Relaxed structures: amorphous SiO2/HfO2 with an oxide layer of 75% Lu and 25% Y

Each slab has the added oxide between SiO2 below and HfO2 above. Learned potentials melted, quenched and relaxed it. DFT then relaxed only its middle, for up to 12 steps.

A slab (Hf24Lu6O108Si24Y2), relaxed in r2SCAN:
164
Lattice="10.5 0 0 0 10.5 0 0 0 29" pbc="T T F"
O 5.676 0.878 5.212
O 5.989 3.707 5.344
O 4.788 8.552 5.428
O 7.83 5.786 5.62
O 5.156 6.067 5.975
Si 5.198 10.013 6.031
Si 5.959 2.256 6.094
Si 6.423 5.077 6.12
O -0.001 6.681 6.067
O 2.629 6.923 6.106
Si 4.192 7.309 6.334
O 2.158 2.069 6.489
O 1.403 4.589 6.484
Si 8.938 6.659 6.474
O 8.448 8.192 6.467
O 8.978 0.225 6.702
O 7.445 2.252 6.718
O 3.774 10.405 6.7
Si 1.363 6.176 6.807
O 10.113 2.678 7.01
O 6.44 9.789 7.052
O 4.737 2.256 7.194
Si 1.163 3.161 7.17
Si 3.377 1.341 7.284
Si 8.837 1.728 7.315
Si 8.029 9.513 7.26
O 6.666 4.734 7.714
O 4.245 7.67 7.932
O 8.926 6.031 7.985
O 1.363 6.406 8.435
O 6.693 7.176 8.555
O 1.645 3.34 8.726
Si 7.486 5.762 8.668
O 2.813 1.052 8.782
O 8.643 1.626 8.922
O 8.263 9.516 8.871
Si 5.213 7.354 9.172
Si 2.103 2.15 9.738
Si 1.247 6.889 9.959
O 5.161 8.733 9.991
O 4.886 6.09 10.131
O 7.714 5.262 10.171
O 0.498 8.271 10.185
Si 7.879 1.395 10.343
O 6.515 0.524 10.383
O 0.392 5.638 10.597
Lu 9.109 9.025 10.63
O 3.203 2.934 10.651
O 1.039 1.553 10.763
O 2.607 6.912 10.89
O 7.5 2.804 11.101
Si 5.914 9.661 11.072
O 8.964 0.64 11.34
Si 7.683 4.356 11.516
Si 3.991 6.32 11.478
O 7.172 8.782 11.679
Si 10.135 5.764 11.986
Si 3.01 3.443 12.132
O 9.224 4.414 12.154
O 9.308 7.148 12.157
O 4.831 10.004 12.201
O 3.763 4.877 12.254
Lu 10.459 1.634 12.492
O 6.695 5.018 12.598
O 4.731 7.192 12.6
O 1.481 3.512 12.778
O 3.868 2.496 13.123
O 0.733 5.926 13.208
Lu 7.455 7.421 13.35
O 0.826 10.438 13.643
Hf 4.349 8.891 13.78
Lu 0.493 8.18 14.011
Si 1.196 4.581 14.11
Lu 5.285 4.351 14.225
O 8.957 8.739 14.356
Si 3.628 1.678 14.537
O 2.675 8.009 14.54
O 6.084 8.537 14.628
O 3.968 0.144 14.664
O 2.595 4.83 14.826
O 10.431 4.148 14.938
O 9.899 1.561 14.979
O 2.062 1.86 14.973
Si 0.814 0.766 15.09
O 7.176 4.251 15.239
O 4.821 2.467 15.331
O 8.084 6.715 15.566
O 4.991 5.782 15.814
O 0.439 6.846 15.752
Lu 8.961 3.238 16.11
Y 7.596 9.028 16.123
Y 2.834 6.525 16.226
Si 9.488 6.743 16.439
O 1.019 10.326 16.378
Hf 6.678 5.527 16.784
O 6.903 0.328 17.203
Hf 5.124 1.59 17.212
O 9.169 5.397 17.326
O 9.396 8.107 17.367
O 6.731 3.256 17.482
O 3.837 0.138 17.559
O 3.66 2.893 17.625
O 6.621 7.605 17.647
O 2.583 8.157 17.825
O 9.784 3.045 18.112
Hf 2.058 10.206 18.081
O 2.795 5.513 18.487
O 9.507 0.024 18.795
O 6.147 5.381 18.769
O 1.611 1.464 19.06
Hf 7.29 0.322 19.195
O 5.63 1.498 19.191
Hf 2.81 3.573 19.16
Hf 9.781 5.125 19.338
Hf 9.758 8.394 19.34
Hf 6.46 3.404 19.441
O 0.548 6.731 19.383
Hf 10.146 1.813 19.565
Hf 2.622 7.241 19.555
Hf 6.464 7.165 19.577
O 8.53 6.771 19.669
O 1.239 9.105 19.872
O 8.071 1.879 19.958
O 0.866 3.871 20.007
O 4.566 7.897 19.951
O 7.786 9.036 19.993
O 4.539 3.802 20.078
O 8.177 4.243 20.089
O 2.838 0.149 21.628
O 6.338 0.153 21.628
O 9.831 0.154 21.629
O 2.839 5.399 21.627
O 6.337 5.402 21.627
O 9.83 5.403 21.627
O 2.843 2.873 21.819
O 6.343 2.876 21.824
O 9.842 2.877 21.825
O 2.844 8.124 21.82
O 6.344 8.126 21.825
O 9.841 8.128 21.825
Hf 1.093 3.99 22.111
Hf 4.593 3.991 22.111
Hf 8.091 3.993 22.114
Hf 1.093 9.24 22.112
Hf 4.594 9.24 22.113
Hf 8.091 9.243 22.116
Hf 2.843 1.404 23.211
Hf 6.343 1.405 23.214
Hf 9.842 1.407 23.214
Hf 2.843 6.653 23.21
Hf 6.343 6.653 23.213
Hf 9.842 6.656 23.212
O 1.089 0.111 23.581
O 4.593 0.11 23.584
O 8.088 0.114 23.588
O 1.095 2.552 23.638
O 4.591 2.552 23.638
O 8.094 2.555 23.64
O 1.089 5.361 23.579
O 4.592 5.359 23.583
O 8.088 5.363 23.586
O 1.095 7.801 23.637
O 4.592 7.801 23.639
O 8.094 7.804 23.64

A slab (Hf24Lu6O108Si24Y2), relaxed in r2SCAN:
164
Lattice="10.5 0 0 0 10.5 0 0 0 29" pbc="T T F"
O 1.223 1.496 5.321
O 0.797 4.043 5.314
O 8.543 4.627 5.29
O 10.306 6.548 5.312
O 3.434 2.932 5.605
O 5.775 4.204 5.551
O 0.224 9.252 5.65
Si 10.056 5 5.794
Si 1.808 2.898 5.93
Si 1.114 0.074 6.102
Si 7.151 4.893 6.114
O 6.842 6.506 6.146
O 2.092 7.518 6.142
Si 0.482 7.724 6.194
O 2.669 10.062 6.156
Si 4.738 3.371 6.508
O 4.549 8.046 6.452
Si 3.081 8.616 6.79
Si 5.918 7.465 7.083
O 5.706 2.26 7.278
O 10.038 4.964 7.426
O 0.391 0.531 7.471
O 1.788 3.089 7.568
O 7.397 4.171 7.561
O 6.677 8.809 7.565
O 8.363 1.619 7.655
O 4.088 4.281 7.704
O 0.072 7.45 7.77
Si 7.131 2.637 8.045
Si 9.507 0.617 8.278
Si 2.647 4.184 8.44
O 1.87 5.605 8.429
O 5.611 6.534 8.375
O 2.691 8.867 8.355
O 8.942 9.605 8.383
Si 0.286 5.98 8.45
Si 7.537 9.067 8.911
O 7.431 2.636 9.669
O 6.776 10.29 9.696
O 9.72 1.175 9.771
O 7.488 5.403 9.841
Si 5.898 5.718 9.774
O 2.828 3.519 9.899
O 10.022 6.149 9.867
O 7.887 7.891 9.921
O 5.28 4.227 9.989
Si 2.945 8.869 9.972
O 4.744 1.603 10.148
O 4.454 9.435 10.296
Si 8.525 6.477 10.412
Si 5.454 0.183 10.536
Si 4.278 3.111 10.523
Si 8.77 2.249 10.552
O 2.655 7.48 10.7
O 9.892 3.479 10.778
O 2.001 9.954 10.802
O 5.408 6.552 11.055
O 8.348 1.702 11.983
O 8.383 6.514 12.014
O 5.889 0.319 12.097
O 3.997 3.227 12.134
Si 0.195 3.848 12.128
O 0.8 5.319 12.237
Si 1.999 10.156 12.4
O 1.345 2.756 12.598
Y 2.374 6.775 12.659
O 2.993 0.875 12.829
Lu 5.987 7.031 12.916
Si 2.883 2.463 13.04
O 0.488 10.294 12.994
O 9.647 3.768 13.38
O 2.541 8.937 13.388
Si 6.191 0.029 13.628
Lu 9.489 5.925 13.699
Y 9.483 1.496 13.755
O 5.638 8.99 13.889
O 4.184 6.711 14.063
O 0.583 7.241 14.095
O 7.748 10.285 14.156
O 7.546 6.907 14.414
O 5.514 1.118 14.632
O 3.237 2.891 14.567
Hf 0.686 9.157 14.781
O 10.469 0.402 15.398
Lu 4.078 8.368 15.438
Hf 7.635 8.581 15.359
O 8.687 2.272 15.713
Hf 4.8 2.608 15.733
O 9.009 4.975 15.73
O 6.454 3.911 15.842
O 9.475 8.658 15.925
Si 8.073 3.669 16.134
O 2.195 9.299 16.101
O 6.01 8.98 16.434
Lu 9.422 0.449 17.182
O 4.052 3.982 17.199
O 4.383 1.441 17.341
O 4.08 6.756 17.411
O 7.255 1.391 17.526
O 0.962 1.528 17.537
O 7.598 6.704 17.482
O 0.707 6.786 17.458
Hf 9.484 5.752 17.553
Lu 5.808 5.332 17.656
O 8.106 4.005 17.812
Lu 2.345 5.283 17.832
O 4.052 9.505 17.799
Hf 2.172 10.382 17.903
Hf 5.941 10.355 17.953
O 0.256 4.317 18.184
O 7.931 9.501 18.174
O 0.299 9.588 18.286
Hf 4.137 2.66 19.045
Hf 7.452 2.509 19.121
Hf 0.789 2.628 19.13
Hf 4.109 7.939 19.132
O 5.832 3.781 19.157
Hf 0.751 7.886 19.178
Hf 7.473 7.854 19.153
O 2.513 3.781 19.318
O 9.378 1.716 19.448
O 5.837 6.527 19.549
O 9.373 6.807 19.495
O 2.387 9.024 19.467
O 5.823 9.026 19.492
O 2.485 1.249 19.573
O 5.813 1.252 19.636
O 2.389 6.536 19.585
O 0.621 2.472 21.258
O 4.127 2.468 21.253
O 7.632 2.469 21.253
O 0.63 7.724 21.267
O 4.137 7.723 21.259
O 7.631 7.721 21.262
O 4.131 5.195 21.444
O 0.628 5.198 21.456
O 7.63 5.194 21.453
O 0.626 10.443 21.459
O 4.127 10.443 21.452
O 7.631 10.441 21.455
Hf 2.377 1.06 21.742
Hf 5.879 1.057 21.736
Hf 9.377 1.061 21.743
Hf 2.381 6.314 21.743
Hf 5.881 6.312 21.741
Hf 9.378 6.313 21.749
Hf 0.627 3.725 22.843
Hf 4.129 3.725 22.835
Hf 7.628 3.721 22.84
Hf 4.13 8.974 22.846
Hf 7.629 8.973 22.849
Hf 0.628 8.976 22.852
O 2.377 2.433 23.21
O 5.88 2.429 23.205
O 9.375 2.43 23.216
O 2.387 7.682 23.217
O 5.88 7.679 23.218
O 9.378 7.681 23.224
O 2.382 4.873 23.265
O 5.876 4.871 23.266
O 9.376 4.872 23.273
O 2.378 10.125 23.273
O 5.878 10.123 23.269
O 9.376 10.124 23.277

A slab (Hf24Lu6O108Si24Y2), relaxed in r2SCAN:
164
Lattice="10.5 0 0 0 10.5 0 0 0 29" pbc="T T F"
O 4.267 8.167 5.341
O 5.078 5.465 5.395
O 4.216 2.88 5.47
O 3.462 0.288 5.584
O 9.48 2.924 5.782
O 6.843 3.628 5.834
O 1.594 2.156 5.864
Si 5.203 6.975 6.021
O 1.657 8.867 5.981
Si 3.172 1.799 6.141
Si 5.261 3.991 6.095
O 6.788 7.422 6.123
Si 3.259 9.254 6.092
O 10.28 0.239 6.217
O 8.656 5.58 6.304
Si 0.085 1.847 6.413
Si 8.335 3.964 6.409
O 9.494 8.159 6.353
Si 0.212 9.227 6.704
Si 8.275 7.118 6.785
O 4.516 6.729 7.46
O 4.916 3.97 7.707
O 3.715 9.208 7.662
O 3.427 1.845 7.752
O 0.013 2.103 8.014
O 8.313 3.641 7.989
O 0.502 9.185 8.322
O 8.092 7.309 8.405
Si 3.869 7.798 8.46
Si 4.4 2.756 8.68
Si 9.313 2.744 8.883
O 2.362 7.375 8.888
O 5.733 1.923 9.075
O 8.369 1.545 9.342
O 4.682 7.899 9.824
Si 10.365 9.336 9.81
O 8.795 8.973 9.895
O 3.641 3.226 10.039
Si 8.249 7.434 9.959
O 9.877 3.669 10.084
Si 6.969 1.801 10.152
O 1.11 5.589 10.302
Si 1.745 7.063 10.355
O 9.18 6.3 10.635
O 0.655 8.232 10.654
O 10.233 0.14 10.817
O 6.926 7.304 10.772
Si 10.213 5.017 10.904
O 7.114 0.396 11.044
O 7.035 3.121 11.043
Si 5.382 7.418 11.191
O 3.297 1.02 11.564
Si 3.37 2.673 11.585
O 2.629 7.235 11.695
Si 8.613 10.448 11.673
O 5.1 6.037 12.012
O 1.879 2.998 12.181
O 5.25 8.536 12.336
O 8.644 9.07 12.449
Lu 1.281 0.826 12.468
O 10.136 4.93 12.499
O 9.023 1.243 12.644
O 4.597 2.991 12.581
Lu 6.329 4.191 12.668
Y 4.731 0.098 13.036
Si 2.231 7.94 13.135
O 2.475 9.563 13.146
Lu 9.116 7.051 13.242
O 7.241 6.088 13.604
O 0.749 7.644 13.69
O 6.697 0.7 13.786
Si 8.051 1.565 13.96
Hf 5.387 7.009 13.97
O 7.766 3.16 14.138
Lu 0.77 3.869 14.108
O 3.344 7.372 14.178
O 0.896 1.657 14.324
O 5.452 8.738 14.925
O 3.77 0.703 15.034
O 8.79 8.267 15.046
O 9.883 5.871 15.122
O 8.785 0.836 15.222
O 2.305 4.726 15.155
O 5.328 5.459 15.252
Lu 7.274 9.696 15.528
Lu 8.416 4.546 15.839
Y 3.21 9.028 15.801
Hf 10.482 7.756 15.898
O 0.941 9.626 15.924
O 10.153 3.221 15.995
Hf 0.179 1.032 16.087
O 4.754 3.083 16.062
Si 4.556 1.499 16.215
O 5.933 0.687 16.423
Si 2.343 5.47 16.545
O 1.964 7.059 16.497
Si 5.18 4.566 16.587
O 6.587 4.564 17.394
O 3.834 5.204 17.371
O 1.416 1.741 17.572
O 7.113 9.2 17.586
O 3.893 1.151 17.691
O 1.48 4.743 17.735
O 9.714 8.056 17.75
O 4.241 8.789 17.684
O 9.433 1.434 17.828
O 9.152 4.833 17.855
Hf 10.482 3.245 18.175
Hf 5.597 10.457 18.385
O 6.542 1.721 18.753
O 1.706 9.595 19.097
O 6.781 6.675 19.209
Hf 2.612 1.495 19.263
Hf 7.871 5.081 19.309
Hf 7.812 8.334 19.266
Hf 8.224 1.164 19.415
Hf 2.775 4.843 19.424
O 1.704 6.867 19.367
Hf 0.291 8.246 19.39
Hf 3.309 8.273 19.354
O 1.357 3.14 19.697
O 3.865 3.112 19.748
O 9.035 3.1 19.82
O 4.07 6.433 19.909
O 9.274 6.676 19.913
O 9.405 9.82 19.869
O 6.824 9.958 19.92
O 4.083 10.188 19.889
O 2.797 1.31 21.51
O 8.047 1.307 21.511
O 2.797 4.808 21.512
O 8.045 4.809 21.512
O 2.797 8.309 21.509
O 8.047 8.305 21.509
O 0.077 1.306 21.71
O 5.325 1.31 21.711
O 0.075 4.804 21.711
O 5.325 4.812 21.71
O 0.075 8.307 21.708
O 5.326 8.31 21.708
Hf 4.214 3.06 21.995
Hf 9.464 3.055 21.996
Hf 4.214 6.561 21.995
Hf 9.464 6.556 21.995
Hf 4.214 10.058 21.995
Hf 9.465 10.057 21.995
Hf 1.553 1.305 23.098
Hf 6.8 1.308 23.097
Hf 1.551 4.804 23.098
Hf 6.799 4.809 23.099
Hf 1.55 8.305 23.096
Hf 6.802 8.307 23.097
O 0.407 3.054 23.523
O 2.848 3.056 23.468
O 5.654 3.061 23.523
O 8.095 3.057 23.467
O 0.408 6.555 23.52
O 2.848 6.559 23.469
O 5.657 6.561 23.522
O 8.099 6.56 23.469
O 0.407 10.055 23.522
O 2.848 10.057 23.468
O 5.656 10.058 23.522
O 8.097 10.06 23.467

A slab (Hf24Lu6O108Si24Y2), relaxed in r2SCAN:
164
Lattice="10.5 0 0 0 10.5 0 0 0 29" pbc="T T F"
O 6.141 0.869 5.209
O 4.824 8.987 5.33
O 6.362 3.542 5.436
O 5.346 5.989 5.388
O 8.602 1.873 5.496
O 3.577 0.885 5.83
Si 7.016 2.098 5.836
Si 4.957 0.007 5.937
O 0.947 1.643 5.97
O 10.083 3.88 5.959
O 9.335 6.486 6.02
Si 5.143 7.518 5.997
O 1.465 5.712 6.064
Si 9.977 2.309 6.305
Si 5.979 4.816 6.366
Si 10.425 5.354 6.516
O 6.708 7.78 6.478
O 1.809 9.721 6.622
Si 2.174 0.802 6.65
Si 7.979 6.825 6.896
O 3.753 7.246 6.86
O 7.331 5.355 7.085
Si 2.366 6.455 7.214
O 6.782 2.084 7.449
O 5.356 10.391 7.535
O 5.014 4.557 7.646
O 1.222 7.476 7.76
O 9.706 1.882 7.851
Si 1.21 9.049 7.969
O 10.347 5.186 8.131
O 2.41 1.189 8.246
O 8.545 7.534 8.215
O 10.334 9.829 8.245
Si 6.513 0.741 8.306
O 2.702 5.34 8.341
O 7.905 10.429 8.325
Si 9.359 0.531 8.686
Si 4.13 4.897 8.962
O 2.257 9.32 9.198
Si 2.4 0.39 9.656
O 6.131 1.372 9.749
Si 10.062 4.949 9.672
Si 8.315 7.443 9.794
O 4.261 3.476 9.892
O 9.065 3.707 10.015
O 4.48 6.051 10.025
O 6.758 7.124 10.036
O 9.222 1.068 10.226
O 9.18 6.166 10.333
O 3.793 0.78 10.371
Si 4.817 2.009 10.461
O 0.92 4.797 10.51
O 8.737 8.755 10.6
O 1.249 0.706 10.67
Si 5.647 6.569 11.042
Si 9.235 2.447 11.065
O 0.037 2.831 11.947
O 6.089 5.26 11.899
O 5.104 7.708 12.037
O 5.154 2.226 12.052
O 8.002 2.62 12.109
Si 0.888 4.231 12.068
Si 8.591 8.735 12.257
Lu 1.238 10.028 12.413
O 2.361 3.974 12.561
Y 8.273 5.06 12.566
Lu 4.353 4.155 12.698
O 8.108 7.251 12.694
O 2.73 8.581 12.706
O 7.692 9.977 12.718
O 10.121 8.715 12.829
O 10.49 5.296 12.913
Lu 6.798 1.245 13.207
Si 4.014 7.851 13.241
O 3.782 6.274 13.808
O 0.77 0.548 14.032
Lu 10.014 7.059 14.317
O 4.565 8.616 14.587
O 8.368 5.493 14.688
O 4.859 4.167 14.765
O 7.322 2.614 14.95
Si 4.188 5.581 15.297
O 1.283 8.056 15.304
O 6.48 0.281 15.417
O 8.847 8.493 15.358
Lu 0.049 9.966 15.55
Lu 6.882 4.624 15.777
O 5.483 6.358 15.907
Si 7.458 1.417 16.034
Y 6.807 8.464 15.977
Hf 3.055 8.728 16.011
O 2.91 5.351 16.243
O 8.949 0.857 16.271
O 2.232 10.445 16.359
O 4.593 9.361 17.412
O 7.009 1.873 17.593
O 3.046 7.523 17.625
O 7.73 4.409 17.65
O 0.181 4.651 17.836
O 7.582 7.229 17.76
Hf 1.869 5.873 17.942
O 0.193 7.123 17.91
O 7.294 9.844 17.92
O 0.194 9.873 17.884
O 3.8 1.621 18.033
O 0.275 1.86 18.04
Hf 1.923 0.67 18.217
Hf 5.519 0.434 18.274
Hf 9.04 5.838 18.315
Hf 9.06 0.495 18.355
O 5.452 4.236 19.192
O 2.292 4.312 19.166
Hf 0.311 3.307 19.402
Hf 7.23 3.327 19.352
Hf 3.912 8.288 19.363
Hf 7.254 8.355 19.431
Hf 0.35 8.452 19.418
O 2.201 9.6 19.438
Hf 3.896 3.096 19.48
O 9.055 9.541 19.739
O 8.897 1.872 19.807
O 9.015 4.4 19.79
O 2.03 7.009 19.846
O 5.527 7.135 19.846
O 5.476 9.649 19.772
O 5.655 1.799 19.884
O 2.002 1.904 19.932
O 9.021 7.071 19.927
O 0.288 2.988 21.54
O 3.781 2.991 21.538
O 7.289 2.988 21.537
O 0.287 8.238 21.535
O 3.781 8.24 21.535
O 7.289 8.238 21.533
O 0.291 0.461 21.73
O 3.789 0.465 21.729
O 7.291 0.463 21.731
O 0.292 5.71 21.731
O 3.789 5.714 21.73
O 7.291 5.712 21.725
Hf 2.039 1.582 22.023
Hf 5.541 1.58 22.021
Hf 9.041 1.58 22.023
Hf 2.039 6.831 22.022
Hf 5.542 6.83 22.017
Hf 9.042 6.829 22.018
Hf 0.291 4.245 23.124
Hf 3.789 4.247 23.122
Hf 7.292 4.246 23.118
Hf 0.29 9.493 23.12
Hf 3.789 9.497 23.119
Hf 7.291 9.492 23.118
O 2.041 0.146 23.549
O 5.54 0.144 23.548
O 9.041 0.143 23.55
O 2.039 2.955 23.495
O 5.539 2.955 23.489
O 9.041 2.953 23.493
O 5.543 5.396 23.545
O 9.039 5.395 23.547
O 2.037 8.204 23.491
O 5.54 8.204 23.485
O 9.039 8.201 23.488
O 2.042 5.397 23.551

A slab (Hf24Lu6O108Si24Y2), relaxed in r2SCAN:
164
Lattice="10.5 0 0 0 10.5 0 0 0 29" pbc="T T F"
O 1.266 4.502 5.208
O 0.423 7.21 5.317
O 9.204 5.132 5.386
O 2.024 1.841 5.534
O 6.231 4.824 5.573
O 7.524 7.031 5.642
O 1.295 9.807 5.602
O 6.347 9.361 5.723
Si 0.225 5.643 5.773
O 9.134 9.117 5.757
O 3.734 3.728 5.918
Si 2.143 3.384 6.037
Si 7.704 5.474 5.98
Si 0.193 8.676 6.042
O 3.873 10.435 6.126
Si 7.675 8.526 6.204
Si 2.305 0.413 6.267
Si 4.957 4.532 6.602
Si 5.14 9.681 6.799
O 4.251 5.845 7.24
O 0.579 5.734 7.367
O 7.866 5.01 7.529
O 4.654 8.32 7.538
O 1.551 3.405 7.579
O 0.396 8.59 7.634
O 5.615 3.677 7.819
O 7.579 8.41 7.829
O 2.048 0.667 7.851
O 5.914 10.472 8
O 7.849 2.363 8.268
Si 7.139 3.821 8.348
Si 4.088 7.032 8.328
Si 1.022 4.642 8.491
O 2.556 7.418 8.678
Si 7.001 9.549 8.823
Si 1.189 8.236 8.982
O 10.227 3.736 9.086
O 8.118 0.07 9.338
Si 2.031 0.622 9.45
Si 7.638 1.561 9.671
O 4.773 6.535 9.749
O 1.766 9.564 9.776
O 7.157 4.271 9.899
O 1.425 5.303 9.903
O 0.745 1.419 9.979
O 3.34 1.449 10.009
O 0.17 7.525 9.973
O 6.582 8.715 10.115
O 6.134 1.71 10.316
Si 10.279 2.645 10.264
O 8.787 2.11 10.65
O 9.231 5.646 10.845
Si 0.303 6.163 10.84
Si 4.668 1.232 10.921
O 4.699 10.147 11.031
Si 7.813 4.984 11.184
Si 5.103 6.508 11.354
Si 5.939 9.237 11.515
O 0.163 3.28 11.712
O 6.62 5.937 11.737
O 5.156 7.951 12.038
O 4.06 5.726 12.322
O 0.84 6.363 12.296
O 4.571 1.805 12.46
O 8.06 3.959 12.458
O 6.928 9.964 12.524
Si 9.529 3.276 12.871
O 2.374 0.32 13.221
O 9.233 1.812 13.534
Si 3.656 1.125 13.733
Y 6.926 1.056 13.978
O 10.096 4.244 14.02
Si 4.079 5.89 13.969
Lu 0.526 0.398 14.178
Lu 0.39 6.316 14.296
O 8.813 6.9 14.337
O 4.814 0.247 14.513
O 4.938 7.189 14.476
O 5.014 4.686 14.607
Lu 6.984 5.911 14.643
O 3.143 2.257 14.747
O 2.636 5.727 14.696
O 0.162 8.964 14.803
Lu 5.403 8.933 15.645
O 7.298 10.08 15.577
Lu 8.846 8.555 15.734
O 7.49 2.183 15.82
O 0.251 1.512 15.937
Lu 9.38 3.409 15.856
Y 3.38 3.894 15.97
O 6.929 7.431 16.16
O 7.844 4.919 16.412
O 0.082 5.266 16.404
Hf 7.486 1.062 17.426
O 4.845 2.887 17.416
O 9.224 7.393 17.641
O 4.86 8.212 17.575
O 9.123 10.209 17.617
O 5.58 0.208 17.71
O 2.154 2.472 17.659
O 2.088 7.636 17.741
O 9.208 2.372 17.776
O 2.372 5.113 17.812
Hf 7.346 6.304 17.774
O 2.164 10.433 17.796
Hf 0.466 1.165 17.917
O 5.459 5.482 17.875
Hf 0.527 6.349 17.982
Hf 3.795 1.239 18.148
Hf 3.795 6.62 18.326
O 7.123 2.528 19.059
Hf 5.497 3.799 19.129
O 7.196 7.877 19.168
Hf 2.1 3.721 19.308
Hf 9.047 8.949 19.256
Hf 2.01 9.029 19.296
Hf 5.585 9.193 19.259
Hf 8.986 3.493 19.421
O 0.399 2.548 19.537
O 7.544 5.037 19.539
O 0.175 5.05 19.526
O 0.312 7.863 19.538
O 3.823 2.572 19.675
O 7.369 10.334 19.705
O 0.291 10.371 19.676
O 3.862 10.424 19.738
O 3.835 5.121 19.808
O 3.778 7.893 19.812
O 2.076 3.982 21.388
O 5.579 3.973 21.392
O 9.075 3.977 21.389
O 2.071 9.227 21.388
O 5.577 9.224 21.393
O 9.067 9.227 21.392
O 5.576 1.248 21.597
O 2.076 1.252 21.59
O 9.074 1.252 21.592
O 2.074 6.504 21.574
O 5.573 6.498 21.582
O 9.071 6.501 21.578
Hf 0.323 0.138 21.878
Hf 3.824 0.138 21.884
Hf 7.325 0.135 21.885
Hf 0.322 5.387 21.866
Hf 3.821 5.385 21.872
Hf 7.323 5.382 21.872
Hf 2.076 2.723 22.974
Hf 5.577 2.72 22.979
Hf 9.078 2.723 22.976
Hf 2.072 7.968 22.968
Hf 5.574 7.965 22.972
Hf 9.072 7.966 22.971
O 0.325 4.012 23.339
O 3.823 4.011 23.344
O 7.328 4.01 23.347
O 0.319 9.257 23.343
O 3.818 9.256 23.346
O 0.327 1.571 23.405
O 3.825 1.571 23.411
O 7.327 1.569 23.413
O 0.324 6.816 23.394
O 3.82 6.816 23.398
O 7.322 6.814 23.399
O 7.321 9.254 23.352

A slab (Hf24Lu6O108Si24Y2), relaxed in r2SCAN:
164
Lattice="10.5 0 0 0 10.5 0 0 0 29" pbc="T T F"
O 4.432 2.27 5.241
O 1.666 3.479 5.357
O 6.175 0.134 5.526
O 9.395 3.806 5.585
O 7.003 2.709 5.658
O 8.606 9.774 5.909
Si 5.783 1.675 5.968
Si 3.135 2.977 5.974
O 7.207 5.324 6.201
O 6.801 7.912 6.183
O 0.163 8.031 6.232
Si 0.353 3.848 6.309
Si 7.929 3.869 6.311
Si 7.053 9.508 6.352
O 0.58 0.2 6.466
O 3.737 4.37 6.539
Si 10.016 9.482 6.649
O 2.503 6.864 6.685
O 0.433 5.36 6.926
O 2.725 1.775 6.979
Si 6.63 6.561 7.087
Si 0.928 6.899 7.138
Si 3.577 5.791 7.284
O 5.041 6.431 7.376
Si 1.262 1.297 7.469
O 0.365 2.667 7.456
O 5.627 1.62 7.602
O 8.175 3.65 7.898
O 6.676 9.743 7.925
O 9.646 9.429 8.217
O 7.392 6.573 8.532
Si 6.426 0.661 8.66
O 2.892 5.455 8.716
O 0.65 7.372 8.694
O 1.536 0.612 8.897
O 7.923 1.244 8.922
Si 8.164 2.82 9.306
Si 10.114 8.428 9.383
O 3.422 9.339 9.776
O 5.956 8.361 9.895
O 5.529 0.463 9.977
O 9.626 2.729 10.049
Si 7.244 7.374 9.971
Si 2.861 4.725 10.145
Si 2.03 10.118 10.085
O 8.771 7.985 10.167
O 7.043 3.288 10.324
O 1.419 3.978 10.255
O 3.987 3.644 10.408
O 0.571 9.285 10.441
Si 4.951 9.496 10.457
Si 0.111 3.536 11.038
O 2.948 6.002 11.156
O 6.928 6.583 11.338
O 2.178 0.2 11.586
O 9.873 4.869 11.575
Y 5.478 3.063 11.741
O 4.925 9.572 12.031
Lu 0.142 0.414 12.322
O 0.467 2.487 12.286
O 5.009 5.306 12.623
Si 3.435 5.983 12.699
Si 6.498 6.009 12.803
O 7.564 4.754 12.949
Si 9.14 5.29 12.947
Lu 3.267 9.487 13.189
O 6.457 1.689 13.326
O 9.209 6.843 13.268
O 3.385 7.451 13.309
O 8.767 10.423 13.348
O 3.843 2.272 13.35
O 2.533 4.927 13.479
Si 7.685 0.927 14.07
Y 1.831 3.166 14.114
O 9.859 4.359 14.089
O 1.091 10.116 14.109
O 6.51 6.813 14.165
Lu 9.719 8.435 14.527
O 8.588 2.072 14.81
Hf 4.825 1.669 14.898
O 0.791 7.086 15.077
O 3.713 10.417 15.11
O 6.784 0.156 15.194
Si 9.284 3.456 15.316
O 3.08 2.515 15.887
O 5.525 3.317 15.927
O 0.22 3.03 15.958
Lu 6.996 6.351 16.149
O 8.221 8.247 16.065
Hf 1.902 10.024 16.068
O 8.205 4.245 16.231
O 2.867 5.567 16.212
Si 1.83 6.8 16.226
O 2.78 8.175 16.515
O 0.115 9.214 16.494
O 5.569 7.948 16.638
Hf 6.67 9.537 16.896
Hf 3.836 3.975 17.015
O 5.814 0.919 17.395
Lu 7.025 2.784 17.474
O 1.666 0.721 17.644
O 5.168 5.701 17.731
O 1.018 6.706 17.695
O 8.533 6.485 17.84
O 8.893 1.727 17.916
Hf 9.698 8.143 17.901
Lu 0.49 2.619 18.036
Hf 4.156 7.764 18.15
O 2.255 3.992 18.382
O 8.064 9.422 18.357
O 4.925 3.158 18.666
O 5.301 9.33 18.731
O 2.741 8.876 19.056
O 7.271 4.062 19.171
O 10.327 4.296 19.218
Hf 5.131 0.767 19.299
O 10.36 9.469 19.314
Hf 8.829 0.456 19.429
Hf 1.464 5.556 19.363
Hf 8.676 5.445 19.501
Hf 1.675 10.393 19.534
Hf 5.48 4.974 19.565
O 3.514 6.338 19.705
O 6.955 1.293 19.947
O 3.302 1.198 19.958
O 0.084 1.441 19.953
O 6.841 6.461 20.016
O 10.316 6.772 19.953
O 1.657 0.173 21.595
O 5.159 0.177 21.595
O 8.665 0.173 21.596
O 1.656 5.423 21.596
O 5.155 5.426 21.594
O 8.665 5.424 21.596
O 1.657 2.701 21.791
O 5.154 2.704 21.788
O 8.655 2.701 21.793
O 1.653 7.951 21.795
O 5.153 7.953 21.791
O 8.651 7.95 21.794
Hf 3.405 1.59 22.078
Hf 6.903 1.591 22.08
Hf 10.406 1.588 22.079
Hf 3.403 6.841 22.08
Hf 6.902 6.84 22.081
Hf 10.403 6.838 22.081
Hf 1.657 4.175 23.18
Hf 5.154 4.176 23.179
Hf 8.658 4.175 23.18
Hf 1.654 9.426 23.181
Hf 5.154 9.426 23.18
Hf 8.655 9.425 23.18
O 6.906 0.22 23.55
O 3.404 0.22 23.551
O 10.406 0.218 23.553
O 3.406 3.029 23.605
O 6.902 3.03 23.604
O 10.406 3.029 23.602
O 3.404 5.471 23.553
O 6.905 5.469 23.55
O 10.407 5.469 23.555
O 3.405 8.28 23.606
O 6.9 8.279 23.608
O 10.402 8.278 23.605
